Relaxed structures from a DFT study of As on Ru's site at the I2 stacking fault on (0001) in Ru (P63/mmc)

They can include metastable forms and reference structures, such as a clean host or a free molecule. Learned potentials proposed many of the starting structures, and made any amorphous part.

A guest at one site (AsRu143), relaxed in r2SCAN:
144
Lattice="8.1128 -4.6839 0 0 9.3679 0 -1.3521 -0.7807 25.6536" pbc="T T T"
Ru 6.763 -3.903 2.086
Ru 2.705 -1.561 2.085
Ru 5.411 -1.561 2.089
Ru 1.352 0.781 2.098
Ru 4.057 0.782 2.087
Ru 6.761 0.781 2.09
Ru 0.001 3.123 2.085
Ru 2.705 3.123 2.087
Ru 5.407 3.122 2.087
Ru 1.354 5.467 2.089
Ru 4.057 5.465 2.09
Ru 0.001 7.808 2.086
Ru 4.06 -2.341 4.22
Ru 6.763 -2.341 4.228
Ru 0.002 0.001 4.219
Ru 2.707 0.002 4.22
Ru 5.411 0.001 4.219
Ru 1.355 2.344 4.22
Ru 4.058 2.343 4.23
Ru 6.761 2.343 4.22
Ru 0.002 4.687 4.22
Ru 2.707 4.686 4.219
Ru 5.41 4.684 4.22
Ru 1.354 7.028 4.228
Ru 6.762 -3.905 6.355
Ru 2.704 -1.56 6.353
Ru 5.413 -1.565 6.365
Ru 1.352 0.78 6.361
Ru 4.056 0.778 6.357
Ru 6.761 0.78 6.355
Ru 0.001 3.122 6.353
Ru 2.702 3.123 6.357
Ru 5.403 3.12 6.363
Ru 1.352 5.47 6.365
Ru 4.056 5.465 6.355
Ru 0 7.809 6.355
Ru 4.059 -2.342 8.464
Ru 6.768 -2.345 8.478
Ru 0.003 0.002 8.467
Ru 2.703 0 8.466
Ru 5.411 0 8.464
Ru 1.352 2.34 8.466
Ru 4.051 2.339 8.476
Ru 6.761 2.343 8.464
Ru 0.001 4.686 8.464
Ru 2.706 4.687 8.464
Ru 5.409 4.683 8.464
Ru 1.353 7.034 8.478
Ru 6.681 -3.918 10.618
Ru 2.742 -1.623 10.617
Ru 5.399 -1.564 10.602
Ru 4.118 0.766 10.619
Ru 6.751 0.775 10.596
Ru 5.401 3.118 10.602
Ru -0.034 3.186 10.617
Ru 2.722 3.183 10.619
Ru 1.345 5.458 10.602
Ru 4.047 5.459 10.596
Ru -0.053 7.744 10.618
As 1.351 0.78 10.667
Ru 5.436 -3.108 12.84
Ru 4.056 -0.774 12.828
Ru 6.767 -0.796 12.838
Ru 5.398 1.576 12.837
Ru 1.358 3.899 12.828
Ru 4.064 3.887 12.837
Ru 6.775 3.911 12.829
Ru 0.027 6.262 12.84
Ru 2.694 6.258 12.838
Ru 1.359 -0.819 12.857
Ru -0.03 1.586 12.857
Ru 2.749 1.587 12.861
Ru 4.055 -2.343 14.973
Ru 6.762 -2.344 14.959
Ru 0 0 14.972
Ru 2.704 0 14.973
Ru 5.409 0 14.974
Ru 1.352 2.341 14.973
Ru 4.053 2.34 14.96
Ru 6.76 2.34 14.974
Ru -0.002 4.683 14.973
Ru 2.705 4.684 14.974
Ru 5.406 4.685 14.974
Ru 1.351 7.028 14.959
Ru 5.409 -3.121 17.084
Ru 1.351 -0.779 17.09
Ru 4.056 -0.78 17.079
Ru 6.76 -0.78 17.084
Ru 0.001 1.56 17.09
Ru 2.703 1.561 17.091
Ru 5.409 1.562 17.084
Ru 1.353 3.903 17.079
Ru 4.058 3.904 17.084
Ru 6.762 3.904 17.078
Ru 0.002 6.245 17.084
Ru 2.704 6.245 17.084
Ru 4.055 -2.344 19.223
Ru 6.758 -2.343 19.219
Ru -0.004 -0.002 19.225
Ru 2.703 -0.002 19.222
Ru 5.407 -0.002 19.224
Ru 1.35 2.342 19.222
Ru 4.054 2.341 19.217
Ru 6.758 2.341 19.222
Ru -0.002 4.683 19.223
Ru 2.701 4.683 19.224
Ru 5.407 4.682 19.222
Ru 1.35 7.024 19.219
Ru 5.408 -3.123 21.357
Ru 1.352 -0.781 21.357
Ru 4.056 -0.781 21.351
Ru 6.76 -0.781 21.355
Ru -0.001 1.561 21.357
Ru 2.704 1.561 21.358
Ru 5.407 1.56 21.355
Ru 1.351 3.903 21.351
Ru 4.055 3.902 21.355
Ru 6.76 3.903 21.352
Ru 0 6.245 21.357
Ru 2.703 6.245 21.355
Ru 4.055 -2.342 23.485
Ru 6.759 -2.342 23.481
Ru -0.003 -0.002 23.485
Ru 2.703 -0.001 23.484
Ru 5.406 -0.001 23.487
Ru 1.351 2.342 23.484
Ru 4.055 2.341 23.482
Ru 6.759 2.341 23.484
Ru -0.001 4.683 23.485
Ru 2.702 4.682 23.487
Ru 5.407 4.683 23.484
Ru 1.351 7.024 23.481
Ru 5.41 -3.122 25.614
Ru -1.349 -0.779 25.608
Ru 1.354 -0.779 25.611
Ru 4.058 -0.78 25.612
Ru 6.762 -0.78 25.614
Ru 0.002 1.562 25.611
Ru 2.706 1.562 25.614
Ru 5.411 1.562 25.614
Ru 1.354 3.904 25.612
Ru 4.058 3.905 25.614
Ru 0.001 6.247 25.614
Ru 2.705 6.246 25.614

A guest at one site (AsRu143), relaxed in r2SCAN:
144
Lattice="8.1128 -4.6839 0 0 9.3679 0 -1.3521 -0.7807 25.6536" pbc="T T T"
Ru 6.761 -3.903 2.089
Ru 2.703 -1.558 2.094
Ru 5.41 -1.56 2.083
Ru 1.354 0.782 2.089
Ru 4.058 0.782 2.083
Ru 6.762 0.782 2.082
Ru 0.002 3.12 2.094
Ru 2.706 3.123 2.083
Ru 5.413 3.125 2.095
Ru 1.354 5.465 2.083
Ru 4.058 5.465 2.082
Ru 0.001 7.807 2.089
Ru 4.059 -2.34 4.224
Ru 6.763 -2.335 4.213
Ru 0.003 0.002 4.238
Ru 2.712 0.001 4.215
Ru 5.411 0.002 4.217
Ru 1.357 2.348 4.215
Ru 4.06 2.344 4.223
Ru 6.761 2.339 4.216
Ru 0.003 4.685 4.224
Ru 2.708 4.685 4.217
Ru 5.406 4.686 4.216
Ru 1.36 7.024 4.213
Ru 6.762 -3.903 6.332
Ru 1.354 0.782 6.336
Ru 0.001 7.807 6.332
Ru 2.705 -1.563 6.352
Ru 5.407 -1.559 6.354
Ru 4.058 0.78 6.354
Ru 6.76 0.779 6.355
Ru -0.001 3.124 6.352
Ru 2.705 3.124 6.354
Ru 5.408 3.122 6.352
Ru 1.354 5.462 6.354
Ru 4.055 5.465 6.355
Ru 4.06 -2.342 8.469
Ru 6.766 -2.316 8.476
As -0.001 -0.001 8.532
Ru 2.728 -0.016 8.476
Ru 5.411 0.001 8.473
Ru 4.056 2.342 8.468
Ru 6.739 2.334 8.476
Ru 1.351 2.371 8.476
Ru 0.002 4.687 8.469
Ru 2.707 4.685 8.473
Ru 5.391 4.669 8.476
Ru 1.378 7.018 8.476
Ru 2.695 -1.568 10.61
Ru 5.396 -1.574 10.608
Ru 4.043 0.787 10.608
Ru 6.764 0.775 10.609
Ru -0.011 3.118 10.61
Ru 2.703 3.108 10.608
Ru 5.398 3.117 10.611
Ru 1.335 5.46 10.608
Ru 4.054 5.47 10.609
Ru 6.707 -3.878 10.664
Ru 1.393 0.804 10.662
Ru -0.005 7.748 10.664
Ru 5.422 -3.125 12.809
Ru 1.349 -0.77 12.836
Ru 4.075 -0.774 12.847
Ru 6.763 -0.767 12.845
Ru 0.007 1.553 12.836
Ru 2.696 1.557 12.804
Ru 5.415 1.556 12.846
Ru 1.367 3.916 12.847
Ru 4.055 3.911 12.846
Ru 6.777 3.913 12.839
Ru 2.717 6.24 12.845
Ru 0.004 6.258 12.809
Ru 4.051 -2.34 14.975
Ru 6.755 -2.344 14.974
Ru -0.001 -0.001 14.977
Ru 2.704 0.001 14.973
Ru 5.407 -0.002 14.968
Ru 1.353 2.341 14.973
Ru 4.056 2.342 14.976
Ru 6.761 2.339 14.973
Ru -0.001 4.679 14.975
Ru 2.702 4.683 14.968
Ru 5.407 4.686 14.973
Ru 1.347 7.022 14.974
Ru 5.408 -3.122 17.081
Ru 1.353 -0.782 17.083
Ru 4.055 -0.781 17.09
Ru 6.76 -0.78 17.088
Ru -0.001 1.563 17.083
Ru 2.704 1.561 17.079
Ru 5.408 1.561 17.087
Ru 1.351 3.903 17.09
Ru 4.056 3.903 17.087
Ru 6.757 3.901 17.084
Ru 0 6.244 17.081
Ru 2.704 6.244 17.088
Ru 4.053 -2.343 19.222
Ru 6.757 -2.346 19.225
Ru -0.004 -0.003 19.219
Ru 2.701 0 19.222
Ru 5.405 -0.002 19.214
Ru 1.35 2.339 19.222
Ru 4.054 2.341 19.224
Ru 6.758 2.341 19.224
Ru -0.002 4.682 19.222
Ru 2.7 4.682 19.214
Ru 5.406 4.682 19.224
Ru 1.347 7.025 19.225
Ru 5.406 -3.122 21.352
Ru 1.351 -0.781 21.354
Ru 4.056 -0.781 21.357
Ru 6.759 -0.781 21.355
Ru -0.001 1.561 21.354
Ru 2.703 1.561 21.352
Ru 5.407 1.56 21.355
Ru 1.352 3.903 21.357
Ru 4.054 3.903 21.355
Ru 6.761 3.903 21.361
Ru -0.001 6.243 21.352
Ru 2.703 6.244 21.355
Ru 4.054 -2.343 23.485
Ru 6.758 -2.343 23.485
Ru -0.002 -0.001 23.479
Ru 2.703 0 23.484
Ru 5.407 -0.001 23.482
Ru 1.351 2.341 23.484
Ru 4.055 2.341 23.485
Ru 6.759 2.342 23.481
Ru -0.002 4.683 23.485
Ru 2.702 4.683 23.482
Ru 5.408 4.683 23.481
Ru 1.35 7.024 23.485
Ru 2.705 -3.121 25.611
Ru 5.412 -3.121 25.608
Ru -1.35 -0.779 25.622
Ru 1.353 -0.779 25.608
Ru 4.059 -0.78 25.614
Ru 0.002 1.561 25.608
Ru 2.708 1.563 25.609
Ru 5.411 1.564 25.608
Ru -1.351 3.903 25.611
Ru 1.354 3.905 25.614
Ru 4.06 3.904 25.608
Ru 0.003 6.247 25.608

A guest at one site (AsRu143), relaxed in r2SCAN:
144
Lattice="8.1128 -4.6839 0 0 9.3679 0 -1.3521 -0.7807 25.6536" pbc="T T T"
Ru 6.759 -3.901 2.083
Ru 2.705 -1.564 2.081
Ru 5.411 -1.561 2.087
Ru 1.354 0.782 2.103
Ru 4.062 0.783 2.083
Ru 6.762 0.782 2.082
Ru -0.002 3.125 2.081
Ru 2.71 3.126 2.083
Ru 5.409 3.123 2.086
Ru 1.354 5.466 2.087
Ru 4.058 5.465 2.082
Ru 0.001 7.804 2.083
Ru 4.063 -2.342 4.216
Ru 6.76 -2.336 4.216
Ru -0.004 -0.002 4.201
Ru 2.713 -0.003 4.199
Ru 5.413 0 4.217
Ru 4.065 2.347 4.217
Ru 6.761 2.343 4.216
Ru 1.354 2.351 4.199
Ru 0.003 4.689 4.216
Ru 2.707 4.688 4.217
Ru 5.409 4.684 4.216
Ru 1.357 7.022 4.216
As 1.358 0.784 6.345
Ru 6.73 -3.889 6.36
Ru 2.706 -1.595 6.361
Ru 5.405 -1.56 6.362
Ru 4.084 0.794 6.36
Ru 6.761 0.781 6.363
Ru -0.028 3.141 6.361
Ru 2.73 3.14 6.36
Ru 5.411 3.124 6.364
Ru 1.352 5.461 6.362
Ru 4.057 5.465 6.363
Ru -0.003 7.773 6.36
Ru 4.061 -2.343 8.481
Ru 6.759 -2.339 8.481
Ru 0 0 8.493
Ru 2.704 0.001 8.497
Ru 5.412 -0.002 8.48
Ru 1.353 2.341 8.497
Ru 4.062 2.345 8.481
Ru 6.759 2.342 8.48
Ru 0.002 4.689 8.481
Ru 2.704 4.688 8.48
Ru 5.407 4.682 8.48
Ru 1.354 7.023 8.481
Ru 6.747 -3.921 10.616
Ru 2.71 -1.565 10.619
Ru 5.398 -1.563 10.604
Ru 1.341 0.774 10.584
Ru 4.057 0.761 10.616
Ru 6.75 0.775 10.614
Ru 0 3.129 10.619
Ru 2.688 3.133 10.616
Ru 5.404 3.12 10.608
Ru 1.345 5.456 10.604
Ru 4.046 5.459 10.614
Ru -0.022 7.804 10.616
Ru 5.421 -3.118 12.841
Ru 1.36 -0.786 12.846
Ru 4.061 -0.775 12.836
Ru 6.772 -0.78 12.84
Ru -0.001 1.57 12.846
Ru 2.722 1.571 12.848
Ru 5.41 1.566 12.838
Ru 1.36 3.905 12.836
Ru 4.061 3.902 12.838
Ru 6.773 3.91 12.836
Ru 0.01 6.254 12.841
Ru 2.711 6.255 12.84
Ru 4.055 -2.343 14.974
Ru 6.759 -2.343 14.972
Ru 0 0 14.972
Ru 2.702 -0.001 14.97
Ru 5.408 -0.001 14.975
Ru 1.351 2.341 14.97
Ru 4.055 2.341 14.972
Ru 6.759 2.34 14.974
Ru -0.002 4.683 14.974
Ru 2.703 4.684 14.975
Ru 5.406 4.683 14.974
Ru 1.351 7.025 14.972
Ru 5.408 -3.124 17.085
Ru 1.351 -0.78 17.085
Ru 4.056 -0.78 17.082
Ru 6.759 -0.78 17.084
Ru 0 1.56 17.085
Ru 2.703 1.561 17.084
Ru 5.409 1.56 17.084
Ru 1.353 3.903 17.082
Ru 4.055 3.904 17.084
Ru 6.761 3.904 17.083
Ru -0.001 6.245 17.085
Ru 2.704 6.244 17.084
Ru 4.054 -2.343 19.222
Ru 6.758 -2.343 19.22
Ru -0.004 -0.002 19.227
Ru 2.702 -0.001 19.221
Ru 5.405 -0.003 19.224
Ru 1.35 2.341 19.221
Ru 4.054 2.341 19.219
Ru 6.758 2.341 19.221
Ru -0.002 4.682 19.222
Ru 2.7 4.682 19.224
Ru 5.406 4.682 19.221
Ru 1.35 7.024 19.22
Ru 5.406 -3.123 21.354
Ru 1.351 -0.781 21.353
Ru 4.055 -0.781 21.355
Ru 6.759 -0.781 21.355
Ru -0.001 1.561 21.353
Ru 2.704 1.561 21.354
Ru 5.407 1.561 21.355
Ru 1.351 3.902 21.355
Ru 4.055 3.903 21.355
Ru 6.76 3.903 21.354
Ru -0.001 6.244 21.354
Ru 2.703 6.244 21.355
Ru 4.055 -2.343 23.483
Ru 6.758 -2.344 23.479
Ru -0.001 0 23.492
Ru 2.702 0 23.48
Ru 5.407 -0.001 23.484
Ru 1.35 2.34 23.48
Ru 4.054 2.34 23.482
Ru 6.76 2.342 23.48
Ru -0.002 4.684 23.483
Ru 2.703 4.683 23.484
Ru 5.408 4.683 23.48
Ru 1.349 7.025 23.479
Ru 5.412 -3.122 25.616
Ru -1.35 -0.779 25.611
Ru 1.355 -0.78 25.612
Ru 4.058 -0.779 25.609
Ru 6.762 -0.779 25.609
Ru 0.002 1.563 25.612
Ru 2.705 1.562 25.615
Ru 5.411 1.562 25.609
Ru 1.354 3.904 25.609
Ru 4.059 3.905 25.609
Ru 0.003 6.248 25.616
Ru 2.706 6.246 25.609

A guest at one site (AsRu143), relaxed in r2SCAN:
144
Lattice="8.1128 -4.6839 0 0 9.3679 0 -1.3521 -0.7807 25.6536" pbc="T T T"
Ru 6.731 -3.888 2.089
Ru 2.708 -1.595 2.089
Ru 5.405 -1.558 2.089
As 1.358 0.784 2.096
Ru 4.087 0.795 2.089
Ru 6.762 0.781 2.089
Ru -0.027 3.143 2.089
Ru 2.732 3.142 2.089
Ru 5.413 3.125 2.088
Ru 1.353 5.46 2.089
Ru 4.057 5.465 2.089
Ru -0.002 7.773 2.089
Ru 4.061 -2.341 4.229
Ru 6.761 -2.338 4.228
Ru -0.004 -0.003 4.247
Ru 2.713 -0.003 4.249
Ru 5.412 0 4.23
Ru 4.063 2.346 4.228
Ru 6.762 2.343 4.23
Ru 1.354 2.351 4.249
Ru 0.003 4.688 4.229
Ru 2.706 4.687 4.23
Ru 5.41 4.684 4.23
Ru 1.356 7.024 4.228
Ru 1.353 0.781 6.348
Ru 6.758 -3.901 6.368
Ru 2.704 -1.565 6.372
Ru 5.41 -1.562 6.362
Ru 4.06 0.783 6.369
Ru 6.761 0.781 6.369
Ru -0.003 3.125 6.372
Ru 2.708 3.125 6.369
Ru 5.408 3.122 6.364
Ru 1.352 5.466 6.362
Ru 4.057 5.465 6.369
Ru 0 7.804 6.368
Ru 4.058 -2.341 8.479
Ru 6.763 -2.342 8.472
Ru 0.002 0.001 8.475
Ru 2.705 0.001 8.477
Ru 5.409 0 8.48
Ru 1.354 2.342 8.477
Ru 4.057 2.342 8.473
Ru 6.762 2.343 8.479
Ru 0.001 4.685 8.479
Ru 2.705 4.684 8.48
Ru 5.41 4.685 8.479
Ru 1.353 7.028 8.472
Ru 6.756 -3.912 10.612
Ru 2.698 -1.566 10.615
Ru 5.399 -1.562 10.61
Ru 1.342 0.775 10.595
Ru 4.05 0.772 10.613
Ru 6.752 0.775 10.606
Ru -0.007 3.119 10.615
Ru 2.694 3.122 10.613
Ru 5.402 3.119 10.613
Ru 1.347 5.457 10.61
Ru 4.047 5.459 10.606
Ru -0.01 7.807 10.612
Ru 5.42 -3.118 12.841
Ru 1.364 -0.781 12.839
Ru 4.065 -0.778 12.833
Ru 6.771 -0.78 12.837
Ru 0.005 1.572 12.839
Ru 2.714 1.567 12.841
Ru 5.412 1.569 12.836
Ru 1.358 3.909 12.833
Ru 4.065 3.903 12.836
Ru 6.767 3.907 12.834
Ru 0.01 6.252 12.841
Ru 2.71 6.254 12.837
Ru 4.056 -2.342 14.97
Ru 6.76 -2.343 14.969
Ru -0.002 -0.001 14.971
Ru 2.703 0 14.969
Ru 5.406 -0.001 14.971
Ru 1.351 2.341 14.969
Ru 4.055 2.341 14.97
Ru 6.76 2.341 14.969
Ru -0.001 4.683 14.97
Ru 2.702 4.683 14.971
Ru 5.407 4.684 14.969
Ru 1.351 7.026 14.969
Ru 5.408 -3.123 17.082
Ru 1.351 -0.78 17.079
Ru 4.056 -0.78 17.081
Ru 6.76 -0.78 17.081
Ru 0 1.56 17.079
Ru 2.704 1.561 17.083
Ru 5.409 1.56 17.081
Ru 1.352 3.903 17.081
Ru 4.056 3.904 17.081
Ru 6.762 3.904 17.079
Ru -0.001 6.245 17.082
Ru 2.704 6.244 17.081
Ru 4.055 -2.344 19.218
Ru 6.757 -2.345 19.216
Ru -0.003 -0.002 19.233
Ru 2.7 -0.001 19.217
Ru 5.406 -0.001 19.221
Ru 1.349 2.339 19.217
Ru 4.052 2.34 19.217
Ru 6.759 2.342 19.216
Ru -0.002 4.683 19.218
Ru 2.702 4.682 19.221
Ru 5.407 4.682 19.216
Ru 1.348 7.024 19.216
Ru 4.056 -0.781 21.349
Ru 6.759 -0.781 21.35
Ru 5.408 1.56 21.35
Ru 1.352 3.903 21.349
Ru 4.055 3.903 21.35
Ru 2.703 6.244 21.35
Ru 5.408 -3.124 21.359
Ru 1.352 -0.782 21.353
Ru -0.001 1.562 21.353
Ru 2.702 1.56 21.359
Ru 6.76 3.903 21.354
Ru -0.001 6.246 21.359
Ru 4.056 -2.344 23.484
Ru 6.755 -2.341 23.475
Ru -0.002 -0.001 23.495
Ru 2.706 0 23.477
Ru 5.406 -0.001 23.479
Ru 1.353 2.344 23.477
Ru 4.054 2.34 23.483
Ru 6.759 2.337 23.478
Ru -0.002 4.684 23.484
Ru 2.702 4.683 23.479
Ru 5.404 4.685 23.478
Ru 1.35 7.021 23.475
Ru 2.709 -3.123 25.606
Ru 5.408 -3.119 25.608
Ru 1.358 -0.783 25.589
Ru 4.06 -0.781 25.607
Ru 0.001 1.568 25.589
Ru 2.709 1.564 25.607
Ru 5.408 1.562 25.606
Ru -1.35 3.907 25.606
Ru 1.353 3.906 25.607
Ru 4.056 3.903 25.606
Ru 6.757 3.901 25.591
Ru 0.003 6.243 25.608

A guest at one site (AsRu143), relaxed in r2SCAN:
144
Lattice="8.1128 -4.6839 0 0 9.3679 0 -1.3521 -0.7807 25.6536" pbc="T T T"
Ru 6.756 -3.898 2.116
Ru 2.709 -1.564 2.094
Ru 5.407 -1.56 2.096
Ru 1.359 0.785 2.111
Ru 4.059 0.784 2.095
Ru 6.763 0.78 2.095
Ru 0 3.128 2.094
Ru 2.708 3.123 2.095
Ru 5.405 3.121 2.094
Ru 1.352 5.463 2.096
Ru 4.057 5.467 2.095
Ru 0.003 7.8 2.116
Ru 4.058 -2.34 4.223
Ru 6.763 -2.336 4.233
Ru 0.002 0.001 4.209
Ru 2.71 0 4.23
Ru 5.411 0.002 4.229
Ru 1.355 2.347 4.23
Ru 4.06 2.344 4.226
Ru 6.76 2.34 4.23
Ru 0.003 4.684 4.223
Ru 2.707 4.686 4.229
Ru 5.407 4.684 4.23
Ru 1.359 7.025 4.233
Ru 6.76 -3.903 6.365
Ru 2.704 -1.56 6.36
Ru 5.408 -1.56 6.366
Ru 1.352 0.78 6.364
Ru 4.057 0.78 6.366
Ru 6.76 0.78 6.367
Ru 0.001 3.121 6.36
Ru 2.704 3.124 6.366
Ru 5.41 3.124 6.359
Ru 1.353 5.463 6.366
Ru 4.056 5.464 6.367
Ru 0 7.806 6.365
Ru 4.056 -2.341 8.476
Ru 6.762 -2.341 8.479
Ru 0.001 0.001 8.468
Ru 2.704 0 8.478
Ru 5.409 0.001 8.475
Ru 1.352 2.342 8.478
Ru 4.059 2.343 8.476
Ru 6.762 2.344 8.478
Ru 0.001 4.683 8.476
Ru 2.705 4.684 8.475
Ru 5.411 4.684 8.478
Ru 1.354 7.026 8.479
Ru 6.75 -3.906 10.61
Ru 2.695 -1.566 10.607
Ru 5.401 -1.567 10.606
Ru 1.345 0.777 10.613
Ru 4.048 0.777 10.607
Ru 6.754 0.777 10.608
Ru -0.009 3.117 10.607
Ru 2.697 3.117 10.607
Ru 5.399 3.117 10.608
Ru 1.344 5.46 10.606
Ru 4.05 5.46 10.608
Ru -0.007 7.799 10.61
Ru 5.415 -3.117 12.834
Ru 1.36 -0.776 12.835
Ru 4.066 -0.774 12.839
Ru 6.768 -0.774 12.838
Ru 0.008 1.566 12.835
Ru 2.709 1.564 12.833
Ru 5.417 1.564 12.836
Ru 1.363 3.909 12.839
Ru 4.063 3.909 12.836
Ru 6.773 3.91 12.844
Ru 0.008 6.248 12.834
Ru 2.714 6.248 12.838
Ru 4.055 -2.342 14.969
Ru 6.76 -2.342 14.969
Ru -0.002 -0.001 14.968
Ru 2.703 -0.001 14.969
Ru 5.408 0 14.969
Ru 1.351 2.341 14.969
Ru 4.056 2.342 14.969
Ru 6.76 2.342 14.966
Ru -0.001 4.683 14.969
Ru 2.704 4.684 14.969
Ru 5.408 4.683 14.966
Ru 1.351 7.025 14.969
Ru 5.409 -3.122 17.077
Ru 1.351 -0.781 17.078
Ru 4.056 -0.781 17.081
Ru 6.76 -0.782 17.08
Ru -0.001 1.56 17.078
Ru 2.706 1.562 17.079
Ru 5.409 1.562 17.078
Ru 1.352 3.903 17.081
Ru 4.057 3.903 17.078
Ru 6.761 3.904 17.093
Ru 0 6.245 17.077
Ru 2.702 6.246 17.08
Ru 4.053 -2.343 19.216
Ru 6.758 -2.346 19.225
Ru -0.002 -0.001 19.221
Ru 2.702 -0.002 19.216
Ru 5.406 -0.001 19.216
Ru 1.349 2.34 19.216
Ru 4.056 2.342 19.225
Ru 6.758 2.339 19.219
Ru -0.002 4.682 19.216
Ru 2.701 4.682 19.216
Ru 5.405 4.683 19.219
Ru 1.347 7.026 19.225
Ru 5.407 -3.119 21.346
Ru 1.355 -0.783 21.348
Ru 4.055 -0.781 21.347
Ru 0 1.565 21.348
Ru 5.404 1.557 21.349
Ru 1.351 3.902 21.347
Ru 4.05 3.902 21.349
Ru 0.002 6.242 21.346
Ru 6.76 -0.782 21.355
Ru 2.703 1.561 21.354
Ru 6.759 3.902 21.367
Ru 2.702 6.246 21.355
Ru 4.052 -2.342 23.478
Ru 6.758 -2.34 23.478
Ru 0.002 0.001 23.461
Ru 2.704 0 23.478
Ru 5.407 -0.004 23.478
Ru 1.352 2.342 23.478
Ru 4.051 2.339 23.479
Ru 6.76 2.337 23.459
Ru -0.002 4.68 23.478
Ru 2.7 4.684 23.478
Ru 5.404 4.686 23.459
Ru 1.353 7.022 23.478
Ru 2.71 -3.123 25.613
Ru 5.409 -3.088 25.613
Ru 1.385 -0.794 25.613
Ru 4.058 -0.78 25.613
Ru 5.385 1.545 25.613
Ru 0.005 1.596 25.613
Ru 2.704 1.561 25.612
Ru -1.35 3.909 25.613
Ru 1.354 3.904 25.613
Ru 4.031 3.891 25.613
As 6.757 3.901 25.624
Ru 0.03 6.228 25.613
